Relaxed structures: Pm-3m TaIr3(110) on F-43m BAs(110)

3 cells of TaIr3(110) on 4 of BAs(110), with [1-11] along [1-10]; the film is strained by +0.4% and +0.4% in the plane and +0.0% along its normal. The learned potential PET-MAD placed the film on the substrate, for up to three pairs of terminations. DFT then relaxed up to 6 Å on each side of the interface, with the rest of the substrate held and the rest of the film rigid, and the same atoms of each slab alone.

The strained slab of Pm-3m TaIr3(110) alone (45 Ir and 15 Ta atoms), relaxed in r2SCAN+rVV10:
60
Lattice="6.7606 0 0 0 9.5609 0 0 0 25.6" pbc="T T F"
Ir 1.446 0.362 6.762
Ir 6.003 1.908 6.762
Ir 3.699 3.549 6.762
Ir 1.496 5.095 6.762
Ir 5.952 6.736 6.762
Ir 3.749 8.282 6.762
Ta 1.47 2.729 7.949
Ta 3.724 5.916 7.949
Ta 5.977 9.103 7.949
Ir 3.724 1.135 8.028
Ir 5.978 4.322 8.028
Ir 1.471 7.509 8.028
Ir 1.471 0.333 9.405
Ir 5.977 1.937 9.405
Ir 3.725 3.52 9.405
Ir 1.47 5.124 9.406
Ir 5.978 6.707 9.405
Ir 3.724 8.311 9.405
Ta 3.724 1.135 10.733
Ta 5.977 4.322 10.732
Ta 1.47 7.509 10.732
Ir 1.47 2.728 10.757
Ir 3.724 5.915 10.757
Ir 5.977 9.102 10.757
Ir 1.471 0.338 12.111
Ir 5.978 1.931 12.114
Ir 3.724 3.525 12.111
Ir 1.471 5.118 12.114
Ir 5.978 6.712 12.111
Ir 3.724 8.305 12.114
Ir 3.724 1.135 13.486
Ta 1.471 2.728 13.486
Ir 5.978 4.322 13.486
Ta 3.724 5.915 13.486
Ir 1.471 7.509 13.486
Ta 5.978 9.102 13.486
Ir 1.47 0.338 14.863
Ir 5.977 1.931 14.864
Ir 3.723 3.525 14.863
Ir 1.47 5.118 14.864
Ir 5.977 6.712 14.863
Ir 3.724 8.305 14.864
Ta 3.722 1.134 16.244
Ir 1.471 2.727 16.243
Ta 5.975 4.321 16.244
Ir 3.724 5.914 16.243
Ta 1.468 7.508 16.244
Ir 5.978 9.101 16.243
Ir 1.456 0.346 17.682
Ir 5.991 1.92 17.682
Ir 3.709 3.533 17.682
Ir 1.484 5.107 17.682
Ir 5.962 6.72 17.682
Ir 3.737 8.294 17.682
Ta 1.469 2.726 18.822
Ta 3.723 5.913 18.822
Ta 5.976 9.1 18.822
Ir 3.727 1.131 18.852
Ir 5.98 4.318 18.852
Ir 1.473 7.505 18.852

The interface (56 As, 56 B, 45 Ir and 15 Ta atoms), relaxed in r2SCAN+rVV10:
172
Lattice="6.7606 0 0 0 9.5609 0 0 0 50.4" pbc="T T F"
As 3.377 1.116 7.077
As 6.757 1.116 7.077
As 3.377 5.897 7.077
As 6.757 5.897 7.077
B 1.687 2.119 7.604
B 5.068 2.119 7.604
B 1.687 6.899 7.604
B 5.068 6.899 7.604
As 1.69 3.611 8.918
As 5.07 3.611 8.918
B 3.379 4.776 8.903
B 6.76 4.776 8.903
As 1.69 8.392 8.918
As 5.07 8.392 8.918
B 3.379 9.556 8.903
B 6.76 9.556 8.903
As 0.003 1.188 10.604
As 3.383 1.188 10.604
B 1.693 2.383 10.621
B 5.073 2.383 10.621
As 0.003 5.969 10.604
As 3.383 5.969 10.604
B 1.693 7.164 10.621
B 5.073 7.164 10.621
B 0 0 12.296
B 3.38 0 12.296
As 1.69 3.585 12.296
As 5.07 3.585 12.296
B 0 4.78 12.296
B 3.38 4.78 12.296
As 1.69 8.366 12.296
As 5.07 8.366 12.296
As 0 1.195 13.986
As 3.38 1.195 13.986
B 1.69 2.39 13.986
B 5.07 2.39 13.986
As 0 5.976 13.986
As 3.38 5.976 13.986
B 1.69 7.171 13.986
B 5.07 7.171 13.986
B 0 0 15.677
B 3.38 0 15.677
As 1.69 3.585 15.677
As 5.07 3.585 15.677
B 0 4.78 15.677
B 3.38 4.78 15.677
As 1.69 8.366 15.677
As 5.07 8.366 15.677
As 0 1.195 17.367
As 3.38 1.195 17.367
B 1.69 2.39 17.367
B 5.07 2.39 17.367
As 0 5.976 17.367
As 3.38 5.976 17.367
B 1.69 7.171 17.367
B 5.07 7.171 17.367
B 0 0 19.057
B 3.38 0 19.057
As 1.69 3.585 19.057
As 5.07 3.585 19.057
B 0 4.78 19.057
B 3.38 4.78 19.057
As 1.69 8.366 19.057
As 5.07 8.366 19.057
As 0 1.195 20.747
As 3.38 1.195 20.747
B 1.69 2.39 20.747
B 5.07 2.39 20.747
As 0 5.976 20.747
As 3.38 5.976 20.747
B 1.69 7.171 20.747
B 5.07 7.171 20.747
B 0 0 22.437
B 3.38 0 22.437
As 1.69 3.585 22.437
As 5.07 3.585 22.437
B 0 4.78 22.437
B 3.38 4.78 22.437
As 1.69 8.366 22.437
As 5.07 8.366 22.437
As 0 1.195 24.127
As 3.38 1.195 24.127
B 1.69 2.39 24.127
B 5.07 2.39 24.127
As 0 5.976 24.127
As 3.38 5.976 24.127
B 1.69 7.171 24.127
B 5.07 7.171 24.127
B 3.374 0.006 25.804
As 1.683 3.585 25.802
As 5.071 3.598 25.847
B 0.005 4.785 25.828
B 3.373 4.774 25.803
As 1.694 8.365 25.823
As 5.062 8.374 25.793
B 6.756 9.558 25.813
B 5.051 7.161 27.431
As 3.378 1.203 27.487
As 6.739 1.194 27.508
B 1.667 2.38 27.464
B 5.059 2.395 27.533
As 3.407 5.933 27.505
As 6.751 6.033 27.515
B 1.727 7.181 27.534
B 6.695 0.001 29.124
As 1.69 3.645 29.107
B 3.437 0.101 29.218
B 3.394 4.782 29.228
B 0.142 5.02 29.249
As 4.989 8.248 29.165
As 1.788 8.441 29.219
As 4.807 3.135 29.532
Ir 4.335 1.03 30.942
Ir 6.605 4.072 30.959
Ta 4.312 5.696 31.157
Ir 2.014 7.11 31.225
Ta 6.592 8.798 31.201
Ta 2.115 2.373 31.339
Ir 2.103 0.015 32.477
Ir 6.589 1.658 32.49
Ir 4.391 3.274 32.524
Ir 2.096 4.82 32.527
Ir 6.598 6.391 32.523
Ir 4.323 8.038 32.509
Ta 4.354 0.848 33.833
Ir 2.111 2.422 33.914
Ta 6.606 4.038 33.872
Ir 4.342 5.636 33.883
Ta 2.084 7.219 33.909
Ir 6.599 8.812 33.879
Ir 6.602 1.643 35.242
Ir 4.345 8.026 35.244
Ir 2.097 0.043 35.251
Ir 4.35 3.235 35.254
Ir 2.09 4.823 35.254
Ir 6.596 6.415 35.254
Ir 4.348 0.846 36.623
Ta 2.094 2.439 36.623
Ir 6.601 4.033 36.623
Ta 4.348 5.626 36.623
Ir 2.094 7.22 36.623
Ta 6.601 8.813 36.623
Ir 2.094 0.048 37.998
Ir 6.601 1.642 37.995
Ir 4.347 3.235 37.998
Ir 2.094 4.829 37.995
Ir 6.601 6.422 37.998
Ir 4.348 8.016 37.995
Ta 4.346 0.847 39.387
Ir 2.094 2.439 39.372
Ta 6.6 4.034 39.387
Ir 4.347 5.626 39.372
Ta 2.093 7.221 39.387
Ir 6.601 8.813 39.372
Ir 2.094 0.048 40.727
Ir 6.6 1.64 40.726
Ir 4.347 3.235 40.727
Ir 2.093 4.827 40.726
Ir 6.601 6.422 40.727
Ir 4.347 8.014 40.726
Ir 4.35 0.846 42.083
Ir 6.603 4.033 42.083
Ir 2.096 7.22 42.083
Ta 2.095 2.441 42.193
Ta 4.348 5.628 42.193
Ta 6.601 8.815 42.193
Ir 2.078 0.061 43.361
Ir 6.621 1.628 43.359
Ir 4.331 3.248 43.361
Ir 2.114 4.815 43.359
Ir 6.585 6.435 43.361
Ir 4.367 8.002 43.359

The strained slab of Pm-3m TaIr3(110) alone (45 Ir and 15 Ta atoms), relaxed in r2SCAN+rVV10:
60
Lattice="6.7606 0 0 0 9.5609 0 0 0 25.6" pbc="T T F"
Ir 4.33 0.894 6.766
Ta 2.077 2.488 6.804
Ir 6.584 4.081 6.766
Ta 4.33 5.675 6.804
Ir 2.077 7.268 6.766
Ta 6.584 8.861 6.804
Ir 2.069 0.103 7.901
Ir 6.591 1.686 7.901
Ir 4.323 3.29 7.901
Ir 2.084 4.873 7.901
Ir 6.576 6.477 7.901
Ir 4.337 8.06 7.901
Ir 2.076 2.488 9.348
Ir 4.33 5.675 9.348
Ir 6.583 8.862 9.348
Ta 4.33 0.894 9.386
Ta 6.583 4.081 9.386
Ta 2.076 7.268 9.386
Ir 2.076 0.097 10.732
Ir 6.584 1.692 10.732
Ir 4.33 3.284 10.732
Ir 2.077 4.878 10.732
Ir 6.583 6.471 10.732
Ir 4.33 8.066 10.732
Ir 4.33 0.895 12.115
Ta 2.077 2.487 12.115
Ir 6.584 4.082 12.115
Ta 4.33 5.674 12.115
Ir 2.077 7.269 12.115
Ta 6.584 8.861 12.115
Ir 2.076 0.097 13.49
Ir 6.584 1.691 13.487
Ir 4.33 3.284 13.49
Ir 2.077 4.878 13.487
Ir 6.584 6.471 13.49
Ir 4.33 8.065 13.487
Ta 4.329 0.895 14.879
Ir 2.076 2.487 14.864
Ta 6.582 4.082 14.879
Ir 4.33 5.674 14.864
Ta 2.075 7.269 14.879
Ir 6.583 8.861 14.864
Ir 2.077 0.097 16.219
Ir 6.583 1.689 16.218
Ir 4.33 3.284 16.219
Ir 2.076 4.876 16.218
Ir 6.584 6.471 16.219
Ir 4.329 8.063 16.218
Ir 4.332 0.895 17.575
Ir 6.586 4.082 17.575
Ir 2.079 7.269 17.575
Ta 2.077 2.49 17.685
Ta 4.331 5.677 17.685
Ta 6.584 8.864 17.685
Ir 2.061 0.11 18.853
Ir 6.604 1.676 18.851
Ir 4.314 3.297 18.853
Ir 2.097 4.863 18.851
Ir 6.568 6.484 18.853
Ir 4.35 8.05 18.851
